Relaxed point defects in ZrV2O7 (Pa-3)

Each is one defect in a periodic cell, named by the atoms that it adds and removes. Nearby atoms may have rearranged, and its site needn't be the most stable one. Unless it was free, the lattice is the bulk crystal's, which may come from another functional.

Mo in place of one V atom (MoO112V31Zr16, charge +1), relaxed in r2SCAN:
160
Lattice="8.9144 -8.9144 -8.9144 8.9144 8.9144 -8.9144 8.9144 -8.9144 8.9144" pbc="T T T"
O 18.43 -2.637 -14.18
O 16.022 -3.584 -12.895
O 15.173 0.832 -12.794
O 13.94 -1.816 -12.555
V 14.418 -3.424 -12.409
V 16.79 1.03 -12.339
O 18.62 -3.925 -11.525
O 12.548 0.537 -11.531
O 14.278 -3.914 -10.775
O 16.98 0.56 -10.726
V 12.361 -7.902 -9.921
V 21.251 -7.884 -9.942
V 18.822 -3.459 -9.909
V 12.368 0.997 -9.908
V 9.932 5.463 -9.925
O 12.796 -6.277 -9.697
O 21.724 -6.275 -9.727
O 18.391 -1.83 -9.74
O 12.82 2.621 -9.733
O 10.742 -8.111 -9.475
O 19.632 -8.055 -9.479
O 20.446 -3.66 -9.468
O 11.578 -3.599 -9.513
O 10.748 0.82 -9.452
O 11.549 5.279 -9.458
Zr 13.41 -4.424 -9.024
Zr 17.827 -8.905 -8.914
O 17.779 -4.454 -8.877
Zr 22.276 -4.46 -8.892
O 8.93 -4.449 -8.926
Zr 8.916 -0.002 -8.904
O 13.387 -0.015 -8.872
Zr 13.372 4.441 -8.907
O 15.133 -5.311 -8.29
O 16.031 -0.834 -8.325
O 8.353 -7.087 -8.11
O 17.23 -7.101 -8.068
O 13.965 -2.666 -8.078
O 8.351 1.803 -8.054
V 23.291 -9.925 -7.898
V 7.907 -5.468 -7.902
V 16.766 -5.486 -7.86
V 14.416 -1.044 -7.865
V 7.888 3.422 -7.884
O 9.717 -9.476 -7.086
O 18.647 -9.455 -7.082
O 21.436 -5.008 -7.08
O 12.462 -4.943 -7.121
O 9.76 -0.601 -7.1
O 12.533 3.908 -7.09
O 14.23 -9.513 -6.252
O 23.106 -9.455 -6.282
O 8.13 -5.03 -6.276
O 8.1 3.896 -6.274
O 16.953 -5.036 -6.238
O 14.236 -0.62 -6.236
V 9.927 -9.922 -5.467
V 18.825 -9.908 -5.461
Mo 12.362 -5.467 -5.466
V 21.245 -5.482 -5.469
V 9.969 -1.064 -5.486
V 12.36 3.417 -5.483
O 12.886 -7.122 -5.368
O 18.366 -11.53 -5.279
O 21.737 -7.089 -5.296
O 9.54 -2.697 -5.31
O 18.429 -2.658 -5.316
O 12.81 1.788 -5.346
O 11.553 -9.699 -5.031
O 20.449 -9.731 -5.009
O 19.617 -5.344 -5.02
O 11.591 -0.875 -5.036
O 10.749 3.608 -5.009
O 10.706 -5.371 -4.944
Zr 22.27 -8.906 -4.457
Zr 17.846 -4.45 -4.451
O 8.949 -0.053 -4.453
Zr 13.379 0.018 -4.452
O 17.818 -0.02 -4.479
Zr 8.937 4.447 -4.459
Zr 13.406 -9.025 -4.419
O 8.903 -8.899 -4.448
O 17.813 -8.869 -4.444
Zr 8.804 -4.419 -4.423
O 13.404 -4.422 -4.42
O 22.238 -4.444 -4.434
O 13.395 4.409 -4.446
O 16.013 -12.557 -3.886
O 15.163 -8.075 -3.865
O 7.055 -3.548 -3.914
O 16.053 -3.527 -3.878
O 6.303 0.79 -3.924
O 15.193 0.853 -3.902
O 8.361 2.616 -3.661
O 8.313 -6.251 -3.6
O 17.21 -6.234 -3.594
O 4.933 -1.807 -3.584
O 13.917 -10.774 -3.55
O 13.953 -1.773 -3.526
V 7.92 0.992 -3.459
V 14.404 -12.409 -3.412
V 16.785 -7.863 -3.414
V 5.42 -3.411 -3.425
V 14.46 -3.367 -3.367
O 18.664 -12.794 -2.655
O 12.518 -8.29 -2.697
O 9.755 -3.866 -2.666
O 12.513 0.601 -2.659
O 18.681 -3.901 -2.638
O 3.648 0.603 -2.637
O 14.241 -12.896 -1.808
O 16.998 -8.323 -1.8
O 5.275 -3.887 -1.816
O 14.303 -3.875 -1.774
O 8.09 0.561 -1.83
O 17.006 0.552 -1.834
V 12.343 -7.86 -1.064
V 18.86 -12.339 -1.038
V 9.965 -3.414 -1.044
O 12.795 -6.238 -0.876
O 18.388 -10.726 -0.848
O 9.504 -1.799 -0.834
O 18.38 -1.834 -0.824
O 10.728 -8.065 -0.6
O 11.594 -3.594 -0.619
O 13.374 -8.879 -0.052
Zr 8.925 -8.913 -0.002
Zr 13.378 -4.451 0.017
O 17.81 -4.478 -0.011
O 8.958 -4.444 -0.017
O 4.466 -0.013 0.014
O 13.351 -0.012 -0.022
Zr 17.819 -0.009 -0.009
O 6.298 -5.28 0.538
O 15.995 -0.825 0.549
O 15.192 -14.181 0.601
O 15.999 -9.739 0.559
O 15.172 -5.316 0.599
O 7.103 -0.849 0.559
O 13.906 -11.526 0.79
O 8.374 -7.082 0.819
O 5.036 -2.656 0.833
O 13.928 -2.638 0.853
V 14.371 -9.909 0.992
V 7.92 -5.461 0.997
V 5.49 -1.039 1.03
O 9.774 -9.478 1.803
O 12.486 -5.02 1.787
O 14.169 -9.468 2.616
O 8.098 -5.008 2.621
V 9.945 -9.941 3.422
V 12.349 -5.469 3.416
O 12.822 -7.082 3.605
O 11.554 -9.729 3.895
O 10.742 -5.294 3.908
Zr 13.369 -8.892 4.447
Zr 8.924 -4.457 4.441
O 13.387 -4.435 4.407
O 8.375 -6.281 5.277
V 7.905 -7.897 5.462

Mo in place of one V atom (MoO56V15Zr8, charge +1), loosely relaxed in HSE06:
80
Lattice="8.9144 8.9144 0 8.9144 0 -8.9144 0 8.9144 -8.9144" pbc="T T T"
O 9.686 8.351 -15.991
O 12.499 12.876 -16.015
V 9.917 7.909 -14.387
Mo 12.37 12.372 -14.369
O 9.505 6.291 -14.165
O 12.875 10.727 -14.242
O 11.53 8.162 -13.957
O 10.723 12.5 -13.867
O 8.906 8.93 -13.371
O 13.4 13.403 -13.34
O 6.287 9.721 -12.804
O 16.03 14.238 -12.783
O 8.314 11.565 -12.561
O 13.959 16.032 -12.509
V 7.892 9.943 -12.351
V 14.452 14.455 -12.29
O 12.557 9.534 -11.575
O 9.721 5.026 -11.54
O 3.663 9.51 -11.539
O 9.673 13.936 -11.545
O 8.113 9.488 -10.747
O 14.234 13.963 -10.713
V 9.941 5.478 -9.935
V 3.44 9.921 -9.921
V 12.353 9.946 -9.947
V 9.914 14.372 -9.931
O 9.489 7.082 -9.713
O 3.87 11.534 -9.666
O 12.813 11.549 -9.724
O 9.473 15.978 -9.709
O 11.564 5.266 -9.514
O 1.835 9.691 -9.481
O 10.749 9.733 -9.491
O 11.531 14.152 -9.511
Zr 4.449 4.459 -8.893
O 8.928 4.459 -8.92
O 4.456 8.909 -8.901
Zr 8.917 8.919 -8.91
O 13.365 8.915 -8.943
O 8.887 13.367 -8.913
O 15.975 8.118 -8.354
O 6.288 3.667 -8.321
O 7.08 8.115 -8.34
O 6.253 12.56 -8.296
O 13.931 6.285 -8.15
O 8.346 1.838 -8.142
O 5.022 6.289 -8.107
O 8.338 10.752 -8.098
V 7.906 3.443 -7.909
V 5.475 7.895 -7.888
V 14.369 7.899 -7.913
V 7.881 12.356 -7.884
O 3.609 3.897 -7.091
O 9.731 8.341 -7.078
O 8.158 3.872 -6.296
O 5.263 8.318 -6.266
O 14.149 8.323 -6.298
O 8.104 12.815 -6.28
V 3.418 3.421 -5.494
V 9.944 7.883 -5.474
O 3.895 1.824 -5.303
O 9.534 6.254 -5.271
O 1.82 3.612 -5.017
O 11.547 8.104 -5.013
Zr 4.456 0.024 -4.463
O 4.438 4.439 -4.474
Zr 0.02 4.452 -4.456
O 8.914 8.888 -4.463
Zr 8.822 4.492 -4.443
Zr 4.47 8.824 -4.423
O 7.038 5.348 -3.992
O 6.282 9.676 -3.896
O 8.314 11.533 -3.677
O 4.921 7.039 -3.57
V 5.442 5.444 -3.471
V 7.896 9.916 -3.457
O 5.346 4.926 -1.875
O 8.116 9.473 -1.852
Zr 4.491 4.474 -0.092
Zr 8.902 8.905 -0.01

Mo in place of one V atom (MoO56V15Zr8, atomic moments summing to 0.9 μB), loosely relaxed in HSE06:
80
Lattice="8.9144 8.9144 0 8.9144 0 -8.9144 0 8.9144 -8.9144" pbc="T T T"
O 9.656 8.345 -16.006
O 12.49 12.863 -16.003
V 9.907 7.921 -14.396
Mo 12.375 12.363 -14.36
O 9.511 6.3 -14.157
O 12.888 10.731 -14.234
O 11.511 8.194 -13.989
O 10.734 12.476 -13.851
O 8.903 8.94 -13.368
O 13.408 13.406 -13.331
O 6.292 9.729 -12.794
O 16.039 14.238 -12.769
O 8.315 11.568 -12.552
O 13.971 16.037 -12.518
V 7.895 9.952 -12.342
V 14.455 14.46 -12.288
O 12.536 9.552 -11.565
O 9.696 13.929 -11.554
O 9.734 5.032 -11.534
O 3.667 9.511 -11.533
O 8.115 9.5 -10.733
O 14.233 13.983 -10.704
V 9.936 5.489 -9.928
V 3.432 9.913 -9.914
V 12.349 9.955 -9.942
V 9.912 14.362 -9.943
O 9.482 7.097 -9.713
O 12.83 11.554 -9.728
O 9.463 15.969 -9.731
O 3.843 11.522 -9.647
O 11.54 5.276 -9.476
O 1.824 9.667 -9.488
O 10.742 9.757 -9.481
O 11.527 14.155 -9.509
Zr 4.446 4.464 -8.883
O 8.909 4.462 -8.933
O 4.458 8.907 -8.899
Zr 8.919 8.929 -8.905
O 13.353 8.91 -8.939
O 8.879 13.356 -8.928
O 15.967 8.095 -8.37
O 6.284 3.666 -8.314
O 7.09 8.12 -8.333
O 6.254 12.543 -8.275
O 8.332 1.822 -8.18
O 5.025 6.295 -8.101
O 13.911 6.285 -8.101
O 8.345 10.751 -8.07
V 7.905 3.428 -7.926
V 5.481 7.899 -7.881
V 14.361 7.896 -7.908
V 7.88 12.357 -7.875
O 3.605 3.894 -7.113
O 9.758 8.348 -7.087
O 8.188 3.828 -6.319
O 5.268 8.327 -6.27
O 14.167 8.34 -6.296
O 8.11 12.842 -6.281
V 3.423 3.428 -5.495
V 9.958 7.88 -5.482
O 3.902 1.805 -5.311
O 9.574 6.247 -5.304
O 1.813 3.614 -5.008
O 11.553 8.105 -5.002
Zr 4.457 0.049 -4.468
O 4.428 4.401 -4.519
Zr 0.035 4.457 -4.451
Zr 8.812 4.503 -4.46
O 8.909 8.875 -4.477
Zr 4.477 8.777 -4.391
O 7.09 5.348 -4.086
O 6.29 9.711 -3.91
O 8.332 11.533 -3.681
O 4.885 7.09 -3.556
V 5.475 5.433 -3.464
V 7.897 9.916 -3.473
O 8.104 9.464 -1.865
O 5.294 4.932 -1.811
Zr 4.494 4.477 -0.097
Zr 8.889 8.889 -0.028
